Relaxed structures from a DFT study of a free-standing 0.76 nm diameter [001] nanowire of PtSi (Pnma); 18 atoms per repeat

They can include metastable forms, forms that only their symmetry keeps from distorting, and reference structures, such as a clean host or a free molecule. Many lattices were held, and may come from another functional.

A wire (9 Pt and 9 Si atoms), relaxed in PBEsol:
18
Lattice="5.953 0 0 0 18.4 0 0 -9.2 15.9349" pbc="T F F"
Pt 1.65 3.658 4.592
Si 0.587 5.6 5.103
Si 5.575 3.048 5.543
Si 3.323 3.683 6.174
Pt 4.857 5.476 6.813
Pt 1.374 6.843 6.897
Pt 1.108 3.371 7.429
Pt 4.596 2.194 7.575
Si 3.567 7.515 7.76
Si 2.594 5.148 8.098
Si 2.5 1.816 8.634
Si 5.722 7.047 8.675
Si 5.673 3.461 9.415
Pt 1.943 6.934 9.622
Pt 4.362 5.425 9.787
Pt 1.948 3.823 10.118
Pt 4.011 2.218 10.336
Si 0.499 5.539 10.842

A wire (9 Pt and 9 Si atoms), relaxed in r2SCAN:
18
Lattice="5.953 0 0 0 18.4 0 0 -9.2 15.9349" pbc="T F F"
Pt 1.644 3.664 4.586
Si 0.605 5.625 5.055
Si 5.571 3.117 5.574
Si 3.316 3.691 6.173
Pt 4.854 5.509 6.744
Pt 1.395 6.852 6.861
Pt 1.12 3.356 7.468
Pt 4.588 2.193 7.582
Si 3.566 7.527 7.783
Si 2.594 5.157 8.105
Si 5.719 7.033 8.627
Si 2.512 1.788 8.655
Si 5.659 3.441 9.455
Pt 1.91 6.954 9.607
Pt 4.367 5.434 9.779
Pt 1.94 3.778 10.154
Pt 4.02 2.157 10.366
Si 0.512 5.524 10.84
